Relaxed point defects in SrSI (C2/m)

Each is one defect in a periodic cell, named by the atoms that it adds and removes. Nearby atoms may have rearranged, and its site needn't be the most stable one. Unless it was free, the lattice is the bulk crystal's, which may come from another functional.

Si in place of one S atom (I16S15SiSr16, charge -1, atomic moments summing to 0.4 μB), relaxed in r2SCAN+rVV10:
48
Lattice="-4.8637 0 -10.6388 7.7767 -10.3464 0.0532 -7.7767 -10.3464 -0.0532" pbc="T T T"
I -3.429 -18.011 -9.271
I -7.257 -10.367 -9.17
I -3.37 -2.699 -9.059
I -7.177 -15.732 -9.026
I -3.565 -7.723 -8.987
I -3.55 -13.164 -8.874
I 0.406 -10.232 -8.908
I -7.487 -5.244 -8.931
Sr 3.382 -10.356 -7.529
Sr -8.244 -13.072 -7.417
Sr -4.603 -10.418 -7.313
Sr -0.738 -12.943 -7.225
Sr -8.642 -7.919 -7.153
Sr -0.82 -7.691 -7.174
Sr -4.692 -5.157 -7.234
Sr -4.684 -16.025 -6.832
S -5.545 -13.098 -6.162
S 2.086 -12.842 -6.164
S -9.306 -10.73 -6.163
S -1.848 -10.308 -6.178
S -5.748 -7.8 -6.141
S -1.922 -5.108 -6.146
S -1.844 -15.482 -5.974
S -3.515 -18.599 -5.653
S 0.906 -7.479 -4.865
Si 4.675 -10.156 -4.677
S -6.956 -13.045 -4.564
S 0.677 -12.779 -4.562
S -3.208 -10.26 -4.553
S -7.112 -7.766 -4.507
S -3.289 -5.078 -4.526
S -3.171 -15.441 -4.319
Sr -0.328 -9.978 -3.584
Sr -0.436 -5.26 -3.484
Sr -4.232 -12.867 -3.409
Sr 3.392 -12.761 -3.383
Sr -8.038 -10.435 -3.424
Sr -4.359 -7.688 -3.413
Sr -0.406 -15.457 -3.339
Sr 3.29 -7.598 -2.996
I -1.396 -12.728 -1.754
I -1.469 -18.157 -1.668
I -1.575 -2.578 -1.69
I 2.396 -15.388 -1.649
I -5.324 -10.326 -1.633
I -1.635 -7.686 -1.593
I 2.182 -10.307 -1.484
I 2.255 -4.966 -1.483

Si in place of one S atom (I16S15SiSr16, charge +1, atomic moments summing to 0.7 μB), relaxed in r2SCAN+rVV10:
48
Lattice="-4.8637 0 -10.6388 7.7767 -10.3464 0.0532 -7.7767 -10.3464 -0.0532" pbc="T T T"
I -3.142 -17.706 -9.267
I -3.146 -2.966 -9.229
I -7.277 -10.413 -9.12
I -7.2 -15.714 -8.977
I -3.549 -13.168 -8.852
I -3.576 -7.588 -8.88
I 0.38 -10.385 -8.809
I -7.281 -4.974 -8.838
Sr 3.637 -10.332 -8.487
Sr -8.306 -13.038 -7.319
Sr -4.577 -10.374 -7.306
Sr -8.386 -7.78 -7.307
Sr -0.805 -7.734 -7.177
Sr -0.846 -12.922 -7.086
Sr -4.551 -4.99 -7.069
Sr -4.612 -15.855 -6.956
S -9.685 -10.484 -6.363
S -5.573 -13.044 -6.128
S -5.643 -7.728 -6.149
S 3.02 -12.203 -5.95
S -1.889 -10.315 -6.049
S 3.139 -8.639 -5.975
S -1.804 -15.554 -5.895
S -1.845 -5.134 -5.942
Si 4.081 -10.373 -5.022
S 1.225 -12.474 -4.881
S 0.853 -7.544 -4.746
S -7.014 -12.976 -4.56
S -7.07 -7.853 -4.574
S -3.291 -10.288 -4.467
S -3.273 -5.037 -4.37
S -3.255 -15.62 -4.332
Sr -8.221 -10.435 -3.626
Sr -0.365 -10.029 -3.492
Sr -4.286 -12.927 -3.352
Sr -4.339 -7.709 -3.364
Sr -0.426 -5.184 -3.305
Sr -0.536 -15.779 -3.21
Sr 3.305 -7.832 -3.073
Sr 3.401 -12.771 -2.904
I -1.285 -12.849 -2.011
I -1.574 -18.426 -1.602
I 2.265 -15.474 -1.629
I -5.547 -10.344 -1.597
I 2.372 -5.168 -1.56
I -1.442 -2.479 -1.574
I -1.631 -7.683 -1.542
I 2.07 -10.26 -1.264

Si in place of one S atom (I16S15SiSr16, charge +3, atomic moments summing to 0.6 μB), relaxed in r2SCAN+rVV10:
48
Lattice="-4.8637 0 -10.6388 7.7767 -10.3464 0.0532 -7.7767 -10.3464 -0.0532" pbc="T T T"
I -3.179 -17.678 -9.136
I -3.193 -3.016 -9.131
I -3.549 -13.019 -9.018
I -7.499 -10.344 -9.008
I -3.548 -7.676 -9.011
I -7.236 -15.71 -8.907
Sr -11.777 -10.345 -8.947
I -7.229 -4.992 -8.907
I 0.536 -10.346 -8.787
Sr -4.617 -10.349 -7.354
Sr -8.361 -13.042 -7.28
Sr -0.843 -12.901 -7.255
Sr -8.356 -7.651 -7.273
Sr -0.845 -7.801 -7.246
Sr -4.525 -15.542 -7.116
Sr -4.525 -5.155 -7.104
S -9.951 -10.339 -6.222
S -5.617 -12.933 -6.148
S -1.903 -10.353 -6.063
S -5.612 -7.764 -6.141
S -1.781 -15.466 -5.911
S 2.867 -12.207 -5.853
S -1.773 -5.23 -5.909
S 2.865 -8.469 -5.835
Si 3.762 -10.344 -5.098
S 1.104 -12.702 -4.843
S 1.096 -7.987 -4.828
S -7.033 -12.87 -4.576
S -7.029 -7.805 -4.567
S -3.295 -10.336 -4.483
S -3.267 -15.574 -4.396
S -3.255 -5.104 -4.393
Sr -8.122 -10.34 -3.552
Sr -0.43 -10.35 -3.457
Sr -4.269 -12.917 -3.362
Sr -4.265 -7.755 -3.352
Sr -0.495 -15.691 -3.238
Sr -0.48 -4.992 -3.239
Sr 3.386 -13.032 -2.895
Sr 3.37 -7.647 -2.883
I -1.39 -12.946 -1.757
I -1.374 -7.741 -1.762
I -1.504 -18.339 -1.566
I -1.496 -2.347 -1.564
I 2.257 -15.628 -1.535
I -5.498 -10.339 -1.523
I 2.261 -10.348 -1.505
I 2.271 -5.038 -1.536

As in place of one S atom (AsI16S15Sr16, charge -1), relaxed in r2SCAN+rVV10:
48
Lattice="-4.8637 0 -10.6388 7.7767 -10.3464 0.0532 -7.7767 -10.3464 -0.0532" pbc="T T T"
I -7.163 -10.348 -9.145
I -3.417 -18.108 -9.005
I -7.303 -15.48 -9.029
I -3.397 -12.955 -9.006
I 0.483 -10.35 -8.965
I -3.399 -7.751 -9.004
I -7.308 -5.227 -9.028
I -3.421 -2.591 -9.006
Sr -4.505 -15.519 -7.267
Sr -8.397 -12.847 -7.307
Sr -4.486 -10.352 -7.275
Sr -8.4 -7.862 -7.296
Sr -4.51 -5.184 -7.271
Sr -0.61 -12.964 -7.246
Sr -0.612 -7.738 -7.247
Sr 3.301 -10.351 -7.147
S -9.423 -10.36 -6.236
S -1.73 -15.557 -6.129
S 2.118 -12.995 -6.111
S -5.616 -12.924 -6.146
S -1.716 -10.351 -6.132
S -5.617 -7.778 -6.144
S 2.113 -7.705 -6.113
S -1.734 -5.144 -6.131
S -3.132 -15.499 -4.534
S 0.742 -12.954 -4.5
S -7.007 -12.926 -4.545
S -3.108 -10.341 -4.527
S -7.008 -7.757 -4.543
S 0.738 -7.727 -4.502
S -3.137 -5.182 -4.536
As 4.569 -10.342 -4.4
Sr -0.368 -15.528 -3.385
Sr -4.253 -12.917 -3.405
Sr -8.202 -10.341 -3.413
Sr -0.318 -10.339 -3.391
Sr -4.253 -7.766 -3.405
Sr -0.37 -5.152 -3.387
Sr 3.521 -12.944 -3.312
Sr 3.521 -7.736 -3.316
I -1.455 -12.939 -1.663
I -5.345 -10.341 -1.658
I -1.459 -7.745 -1.664
I -1.433 -18.026 -1.576
I 2.411 -15.559 -1.592
I 2.411 -5.123 -1.588
I -1.436 -2.653 -1.576
I 2.365 -10.341 -1.525

As in place of one S atom (AsI16S15Sr16, charge +1), relaxed in r2SCAN+rVV10:
48
Lattice="-4.8637 0 -10.6388 7.7767 -10.3464 0.0532 -7.7767 -10.3464 -0.0532" pbc="T T T"
I 0.305 -10.431 -9.091
I -3.297 -7.806 -9.122
I -3.353 -18.157 -8.994
I -7.232 -15.551 -8.992
I -3.419 -12.976 -9.03
I -3.355 -2.743 -9.03
I -7.344 -10.332 -8.949
I -7.409 -5.421 -8.938
Sr 3.148 -10.54 -7.601
Sr -0.656 -13.077 -7.284
Sr -8.4 -12.931 -7.301
Sr -4.461 -10.35 -7.308
Sr -0.562 -7.817 -7.258
Sr -4.54 -5.32 -7.314
Sr -4.433 -15.516 -7.241
Sr -8.528 -7.946 -7.047
S 2.147 -13.043 -6.245
S -5.596 -12.912 -6.189
S -1.661 -10.38 -6.182
S 2.378 -7.858 -6.17
S -1.706 -5.235 -6.188
S -5.637 -7.845 -6.088
S -1.806 -15.629 -5.945
S -10.092 -10.404 -5.645
As 3.501 -9.507 -4.702
S 0.782 -12.995 -4.622
S -7.035 -12.812 -4.633
S -3.029 -10.297 -4.566
S -3.123 -5.199 -4.604
S -6.988 -7.792 -4.465
S 1.033 -7.701 -4.547
S -3.243 -15.573 -4.376
Sr 3.574 -12.895 -3.627
Sr -4.178 -12.841 -3.484
Sr -0.195 -10.363 -3.504
Sr -0.372 -5.086 -3.484
Sr -4.183 -7.758 -3.357
Sr -0.341 -15.495 -3.327
Sr -8.09 -10.319 -3.3
Sr 3.422 -7.446 -2.413
I -1.247 -7.752 -1.754
I 2.528 -15.414 -1.704
I -1.404 -12.854 -1.685
I -1.564 -2.559 -1.717
I 2.552 -10.525 -1.576
I -5.283 -10.351 -1.626
I -1.3 -18.095 -1.478
I 2.194 -4.711 -1.488

As in place of one S atom (AsI16S15Sr16, charge +3), relaxed in r2SCAN+rVV10:
48
Lattice="-4.8637 0 -10.6388 7.7767 -10.3464 0.0532 -7.7767 -10.3464 -0.0532" pbc="T T T"
I -3.123 -17.682 -9.166
I -3.202 -3.019 -9.131
I -3.535 -13.068 -9
I -7.467 -10.359 -8.986
I -3.519 -7.676 -9.001
I -7.195 -15.757 -8.92
Sr -11.791 -10.341 -8.918
I -7.204 -4.985 -8.935
I 0.512 -10.379 -8.809
Sr -4.581 -10.37 -7.368
Sr -8.332 -13.089 -7.319
Sr -0.826 -12.924 -7.255
Sr -8.318 -7.624 -7.283
Sr -0.815 -7.826 -7.233
Sr -4.491 -15.594 -7.098
Sr -4.512 -5.17 -7.115
S -9.881 -10.266 -6.316
S -5.581 -12.963 -6.178
S -1.878 -10.376 -6.06
S -5.574 -7.776 -6.149
S 2.809 -8.364 -5.98
S -1.765 -15.472 -5.856
S -1.769 -5.242 -5.915
S 3.008 -12.065 -5.844
S 1.229 -12.64 -4.937
As 3.893 -10.135 -4.928
S 1.12 -7.96 -4.82
S -7.009 -12.891 -4.615
S -6.989 -7.787 -4.575
S -3.272 -10.342 -4.482
S -3.271 -15.608 -4.36
S -3.257 -5.08 -4.406
Sr -8.032 -10.342 -3.613
Sr -0.397 -10.369 -3.46
Sr -4.247 -12.929 -3.385
Sr -4.231 -7.747 -3.36
Sr -0.485 -4.971 -3.253
Sr -0.532 -15.757 -3.169
Sr 3.361 -12.995 -2.87
Sr 3.291 -7.673 -2.782
I -1.372 -12.96 -1.77
I -1.331 -7.739 -1.786
I -1.535 -18.44 -1.592
I 2.268 -15.622 -1.563
I -1.493 -2.299 -1.619
I -5.467 -10.347 -1.529
I 2.261 -5.005 -1.531
I 2.17 -10.376 -1.373

As in place of one S atom (AsI16S15Sr16, atomic moments summing to 0.5 μB), relaxed in r2SCAN+rVV10:
48
Lattice="-4.8637 0 -10.6388 7.7767 -10.3464 0.0532 -7.7767 -10.3464 -0.0532" pbc="T T T"
I -7.199 -10.345 -9.12
I -7.301 -5.221 -9.056
I -3.393 -18.182 -8.979
I -7.286 -15.523 -9.009
I -3.415 -12.995 -9.015
I 0.447 -10.363 -8.988
I -3.331 -7.765 -9.009
I -3.394 -2.62 -9.028
Sr -4.497 -15.58 -7.254
Sr -0.654 -12.987 -7.273
Sr -8.361 -12.889 -7.336
Sr 3.239 -10.455 -7.269
Sr -4.458 -10.37 -7.305
Sr -8.369 -7.841 -7.31
Sr -4.496 -5.203 -7.3
Sr -0.564 -7.762 -7.198
S -5.597 -12.94 -6.164
S -9.501 -10.379 -6.168
S -5.586 -7.787 -6.172
S -1.741 -15.579 -6.109
S 2.084 -13.018 -6.113
S -1.7 -10.358 -6.13
S -1.725 -5.151 -6.131
S 2.226 -7.829 -6.01
S -7.009 -12.864 -4.58
S -6.978 -7.722 -4.579
S -3.14 -15.504 -4.514
S 0.681 -12.946 -4.524
S -3.105 -10.331 -4.54
S 0.786 -7.72 -4.457
S -3.139 -5.166 -4.548
As 4.53 -10.277 -4.409
Sr -0.378 -15.524 -3.371
Sr -4.241 -12.897 -3.427
Sr -0.347 -10.321 -3.371
Sr -8.091 -10.239 -3.407
Sr -4.221 -7.75 -3.415
Sr -0.378 -5.096 -3.397
Sr 3.386 -13.012 -3.328
Sr 3.488 -7.631 -3.127
I -1.463 -12.929 -1.653
I -1.438 -7.706 -1.66
I -1.538 -2.499 -1.702
I 2.393 -15.582 -1.568
I 2.384 -10.363 -1.555
I -5.307 -10.327 -1.65
I 2.362 -5.036 -1.557
I -1.416 -18.036 -1.548

As in place of one S atom (AsI16S15Sr16, charge +2, atomic moments summing to 0.5 μB), loosely relaxed in r2SCAN+rVV10:
48
Lattice="-4.8637 0 -10.6388 7.7767 -10.3464 0.0532 -7.7767 -10.3464 -0.0532" pbc="T T T"
I -3.3 -18.158 -9.098
I -7.188 -15.815 -9.104
I -3.423 -13.004 -9.052
I 0.366 -10.296 -9.098
I -3.3 -7.778 -9.135
I -7.348 -10.342 -8.985
I -7.284 -5.319 -9.037
I -3.317 -2.657 -9.04
Sr -8.224 -13.136 -7.57
Sr 3.232 -10.421 -7.583
Sr -0.597 -13.005 -7.367
Sr -4.394 -15.61 -7.328
Sr -4.488 -10.383 -7.35
Sr -4.52 -5.213 -7.307
Sr -8.438 -7.849 -7.172
Sr -0.592 -7.842 -7.147
S -5.566 -12.985 -6.281
S 2.209 -12.908 -6.205
S -1.709 -10.397 -6.181
S -1.684 -5.251 -6.201
S -1.709 -15.542 -6.102
S -5.579 -7.806 -6.137
S 2.387 -7.955 -5.941
S -2.494 -20.479 -5.397
S -7.063 -12.824 -4.779
As -3.467 -18.609 -4.611
S -3.16 -15.621 -4.564
S 0.785 -12.993 -4.635
S -3.106 -10.325 -4.588
S -6.974 -7.825 -4.551
S -3.081 -5.215 -4.606
S 0.975 -7.812 -4.371
Sr -4.192 -12.921 -3.587
Sr 3.577 -12.964 -3.544
Sr -0.332 -5.047 -3.485
Sr -0.362 -15.558 -3.389
Sr -0.366 -10.49 -3.431
Sr -4.184 -7.767 -3.369
Sr -8 -10.362 -3.315
I -1.705 -18.198 -1.735
I 2.492 -15.481 -1.712
I -1.509 -13.005 -1.682
I -5.21 -10.413 -1.668
I -1.154 -7.743 -1.709
I -1.533 -2.543 -1.711
Sr 2.713 -7.785 -1.624
I 2.277 -10.869 -1.474
I 2.242 -4.694 -1.494

Mo in place of one I atom (I15MoS16Sr16, charge -1, atomic moments summing to 3.3 μB), relaxed in r2SCAN+rVV10:
48
Lattice="-4.8637 0 -10.6388 7.7767 -10.3464 0.0532 -7.7767 -10.3464 -0.0532" pbc="T T T"
I -3.265 -7.817 -9.279
I -3.372 -2.744 -9.153
I -7.195 -15.211 -9.096
I -3.372 -12.707 -9.125
I -3.244 -18.146 -9.035
I 0.688 -10.674 -8.959
I -7.295 -10.224 -8.993
I -7.374 -5.368 -9.009
Sr -0.444 -7.7 -7.577
Sr -4.437 -15.427 -7.41
Sr 3.526 -10.479 -7.364
Sr -0.69 -13.051 -7.273
Sr -4.524 -5.446 -7.316
Sr -8.418 -12.769 -7.24
Sr -4.479 -10.04 -7.209
Sr -8.393 -7.898 -6.888
S 2.122 -13.034 -6.341
S -1.538 -10.286 -6.284
S 2.328 -7.813 -6.347
S -1.61 -5.187 -6.321
S -1.782 -15.498 -6.219
S -5.508 -12.779 -6.242
S -5.66 -7.726 -5.889
S -2.281 -0.73 -5.532
S 0.904 -7.708 -4.771
S -3.191 -15.326 -4.651
S 0.79 -12.994 -4.68
S -2.96 -5.168 -4.686
S -6.872 -12.895 -4.626
S -2.843 -10.257 -4.624
S -1.196 -18.216 -4.022
Sr 3.682 -12.822 -3.861
Sr 3.732 -7.704 -3.57
Sr -0.217 -5.184 -3.613
Sr -0.359 -15.571 -3.532
Sr -4.125 -12.761 -3.497
Sr -0.011 -10.307 -3.512
Sr -4.075 -7.717 -3.518
Sr -8.213 -10.445 -3.449
S 2.811 -10.351 -2.585
I 2.476 -15.469 -1.855
I -1.303 -12.866 -1.776
I -5.363 -10.217 -1.773
I -1.232 -7.727 -1.778
I 2.46 -5.04 -1.784
I -1.769 -2.6 -1.565
Mo 4.497 -10.489 -0.91
I 5.13 -7.839 -0.559

Mo in place of one I atom (I15MoS16Sr16, charge +1, atomic moments summing to 3.3 μB), loosely relaxed in r2SCAN+rVV10:
48
Lattice="-4.8637 0 -10.6388 7.7767 -10.3464 0.0532 -7.7767 -10.3464 -0.0532" pbc="T T T"
I -3.336 -18.065 -9.143
I -3.443 -12.888 -9.084
I -3.445 -7.816 -9.081
I -3.342 -2.642 -9.137
I -7.342 -15.363 -9.016
I -7.287 -10.352 -9.037
I 0.513 -10.355 -8.957
I -7.338 -5.343 -9.023
Sr 3.434 -10.352 -7.48
Sr -4.52 -15.51 -7.346
Sr -0.7 -13.054 -7.313
Sr -0.701 -7.655 -7.311
Sr -4.519 -5.197 -7.341
Sr -8.487 -12.725 -7.161
Sr -4.483 -10.355 -7.23
Sr -8.483 -7.978 -7.167
S 2.131 -12.875 -6.344
S 2.135 -7.832 -6.346
S -1.725 -15.621 -6.199
S -1.681 -10.355 -6.186
S -1.722 -5.086 -6.195
S -5.655 -12.942 -6.093
S -5.656 -7.768 -6.091
S -10.053 -10.348 -5.571
S 0.787 -12.938 -4.701
S 0.792 -7.753 -4.702
S -3.118 -15.585 -4.589
S -3.034 -10.345 -4.552
S -3.117 -5.108 -4.585
S -7.036 -12.924 -4.49
S -7.037 -7.764 -4.489
Sr 3.626 -12.722 -3.794
Sr 3.628 -7.971 -3.795
Sr -0.319 -15.453 -3.482
Sr -0.316 -5.235 -3.48
Sr -4.191 -12.967 -3.398
Sr -8.031 -10.345 -3.428
Sr -0.192 -10.345 -3.449
Sr -4.193 -7.724 -3.396
S 2.65 -10.346 -2.457
I 2.501 -15.332 -1.808
I 2.504 -5.36 -1.81
I -1.365 -12.915 -1.71
I -5.255 -10.348 -1.681
I -1.365 -7.778 -1.709
I -1.749 -18.288 -1.54
I -1.751 -2.408 -1.545
Mo 4.5 -10.341 -1.014

Mo in place of one I atom (I15MoS16Sr16, charge +3), loosely relaxed in r2SCAN+rVV10:
48
Lattice="-4.8637 0 -10.6388 7.7767 -10.3464 0.0532 -7.7767 -10.3464 -0.0532" pbc="T T T"
I -3.179 -17.682 -9.381
I -3.308 -12.926 -9.396
I -3.15 -8.235 -9.449
I -7.327 -15.515 -9.181
I 0.636 -10.513 -9.058
I -7.429 -10.314 -9.099
I -7.134 -5.075 -9.095
Sr -4.262 -5.791 -7.701
Sr 3.489 -9.79 -7.625
Sr -4.534 -10.463 -7.454
I -4.175 -2.616 -7.486
Sr -4.502 -15.399 -7.422
Sr -8.464 -12.953 -7.419
Sr -0.509 -7.904 -7.445
Sr -8.34 -7.622 -7.406
Sr -0.147 -12.961 -7.003
S -5.713 -12.937 -6.28
S -1.723 -10.492 -6.281
S -9.499 -10.211 -6.315
S -1.65 -5.351 -6.338
S -1.729 -15.384 -6.192
S -5.611 -7.939 -6.237
S 2.192 -7.588 -6.194
S -3.134 -5.36 -4.822
S -7.13 -12.937 -4.7
S -3.115 -10.45 -4.683
S 4.562 -10.18 -4.693
S -3.114 -15.399 -4.589
S 0.856 -7.826 -4.583
S -6.947 -7.726 -4.622
S 0.844 -12.997 -4.073
Sr 3.796 -12.964 -4.044
Sr -8.169 -10.302 -3.557
Sr -0.41 -10.337 -3.576
Sr -0.415 -15.591 -3.461
Sr -4.388 -12.906 -3.528
Sr -4.183 -7.889 -3.514
Sr -0.374 -5.242 -3.521
Sr 3.581 -7.616 -3.407
I -1.542 -2.598 -1.9
I -1.448 -18.112 -1.677
I 2.578 -15.08 -1.667
S 2.327 -10.849 -1.714
I -5.396 -10.39 -1.709
I -1.428 -7.819 -1.727
Mo 1.288 -12.693 -1.647
I 2.378 -5.086 -1.644
I -1.377 -12.738 -1.338

Mo in place of one I atom (I15MoS16Sr16, atomic moments summing to 2.6 μB), relaxed in r2SCAN+rVV10:
48
Lattice="-4.8637 0 -10.6388 7.7767 -10.3464 0.0532 -7.7767 -10.3464 -0.0532" pbc="T T T"
I -2.788 -8.503 -9.771
I -3.135 -12.651 -9.41
I -3.254 -2.615 -9.235
I -7.316 -15.392 -9.064
I -7.24 -5.102 -9.111
I -3.093 -18.094 -9.012
I -7.334 -10.319 -8.959
I 0.562 -10.451 -8.691
Sr -4.468 -15.475 -7.46
Sr 3.554 -10.417 -7.444
Sr -4.438 -5.067 -7.364
Sr -4.432 -10.273 -7.347
Sr -0.578 -7.702 -7.276
Sr -0.698 -12.994 -7.214
Sr -8.502 -12.729 -7.109
Sr -8.005 -7.651 -7.114
S -5.132 -7.655 -6.523
S 2.343 -7.82 -6.388
S -1.818 -15.46 -6.225
S -5.605 -12.904 -6.172
S 2.091 -12.893 -6.246
S -1.658 -5.125 -6.232
S -1.701 -10.317 -6.14
S -2.449 -0.523 -5.333
S 1.004 -7.783 -4.743
S -3.214 -15.511 -4.625
S 0.739 -12.899 -4.614
S -2.988 -5.049 -4.578
S -6.952 -12.931 -4.545
S -3.097 -10.332 -4.549
S -0.472 -18.148 -4.208
Sr 4.147 -8.136 -3.966
Sr 3.567 -12.731 -3.693
Sr -4.409 -7.689 -3.743
Sr -0.171 -5.324 -3.567
Sr -0.448 -15.43 -3.458
Sr -4.195 -12.906 -3.396
Sr -0.234 -10.26 -3.442
Sr -8.186 -10.419 -3.315
S 2.564 -10.292 -2.392
I 2.423 -15.459 -1.869
I -5.324 -10.23 -1.768
I -1.522 -7.71 -1.826
I 2.567 -5.317 -1.805
I -1.402 -12.834 -1.671
I -2.131 -2.133 -1.264
I 5.592 -8.412 -1.044
Mo 3.775 -10.358 -0.378

Mo in place of one I atom (I15MoS16Sr16, charge +2, atomic moments summing to 2.5 μB), loosely relaxed in r2SCAN+rVV10:
48
Lattice="-4.8637 0 -10.6388 7.7767 -10.3464 0.0532 -7.7767 -10.3464 -0.0532" pbc="T T T"
I -3.324 -18.034 -9.188
I -3.327 -2.672 -9.181
I -7.329 -15.437 -9.061
I -3.44 -12.873 -9.09
I -3.445 -7.833 -9.089
I -7.321 -5.269 -9.061
I -7.317 -10.352 -9.021
I 0.411 -10.351 -8.956
Sr 3.485 -10.352 -7.55
Sr -4.503 -15.518 -7.362
Sr -4.503 -5.191 -7.357
Sr -0.71 -13.029 -7.298
Sr -4.523 -10.356 -7.264
Sr -0.713 -7.68 -7.295
Sr -8.457 -12.818 -7.23
Sr -8.456 -7.888 -7.232
S 2.153 -12.844 -6.372
S 2.156 -7.864 -6.373
S -1.711 -15.588 -6.186
S -1.762 -10.356 -6.166
S -1.711 -5.12 -6.182
S -5.653 -12.972 -6.087
S -5.655 -7.74 -6.085
S -10.144 -10.344 -5.472
S 0.843 -12.84 -4.703
S 0.849 -7.854 -4.701
S -3.073 -15.633 -4.552
S -7.052 -12.976 -4.499
S -3.142 -10.345 -4.547
S -7.051 -7.71 -4.495
S -3.073 -5.059 -4.548
Sr 3.69 -12.662 -3.857
Sr 3.697 -8.031 -3.86
Sr -0.247 -15.346 -3.514
Sr -7.936 -10.344 -3.545
Sr -0.353 -10.347 -3.467
Sr -0.242 -5.345 -3.516
Sr -4.205 -13.008 -3.367
Sr -4.206 -7.683 -3.363
S 2.567 -10.346 -2.226
I 2.55 -15.227 -1.817
I 2.559 -5.465 -1.817
I -1.379 -12.91 -1.679
I -5.286 -10.35 -1.695
I -1.377 -7.786 -1.68
I -1.75 -18.54 -1.456
I -1.762 -2.146 -1.459
Mo 4.392 -10.338 -0.94

Mo in place of one I atom (I15MoS16Sr16, charge -2, atomic moments summing to 2.5 μB), relaxed in r2SCAN+rVV10:
48
Lattice="-4.8637 0 -10.6388 7.7767 -10.3464 0.0532 -7.7767 -10.3464 -0.0532" pbc="T T T"
I -3.271 -7.805 -9.296
I -3.335 -2.756 -9.153
I -7.207 -15.181 -9.072
I -3.404 -12.762 -9.087
I -3.215 -18.09 -9.029
I 0.679 -10.721 -9.018
I -7.293 -10.25 -8.996
I -7.372 -5.398 -8.979
Sr -0.427 -7.724 -7.635
Sr 3.5 -10.453 -7.451
Sr -4.474 -15.407 -7.345
Sr -0.67 -13.058 -7.281
Sr -4.503 -5.446 -7.327
Sr -8.439 -12.743 -7.181
Sr -4.455 -10.073 -7.235
Sr -8.382 -7.94 -6.837
S 2.334 -7.808 -6.363
S 2.157 -13.025 -6.347
S -1.525 -10.295 -6.312
S -1.609 -5.191 -6.319
S -1.799 -15.494 -6.195
S -5.573 -12.765 -6.175
S -5.603 -7.749 -5.971
S -2.282 -0.55 -5.597
S 0.917 -7.69 -4.784
S 0.819 -12.983 -4.696
S -2.98 -5.145 -4.694
S -3.212 -15.353 -4.62
S -2.831 -10.276 -4.641
S -6.975 -12.883 -4.541
S -1.047 -18.153 -3.983
Sr 3.734 -12.715 -3.864
Sr 3.846 -7.844 -3.599
Sr -4.114 -7.726 -3.561
Sr -0.248 -5.179 -3.584
Sr -0.397 -15.49 -3.491
Sr -4.188 -12.764 -3.491
Sr 0.029 -10.292 -3.532
Sr -8.349 -10.435 -3.303
S 2.771 -10.359 -2.541
I 2.473 -15.462 -1.893
I -1.346 -12.807 -1.769
I -5.371 -10.204 -1.774
I -1.28 -7.745 -1.796
I 2.471 -5.09 -1.808
I -1.785 -2.728 -1.554
Mo 4.613 -10.555 -1.017
I 5.159 -7.867 -0.561
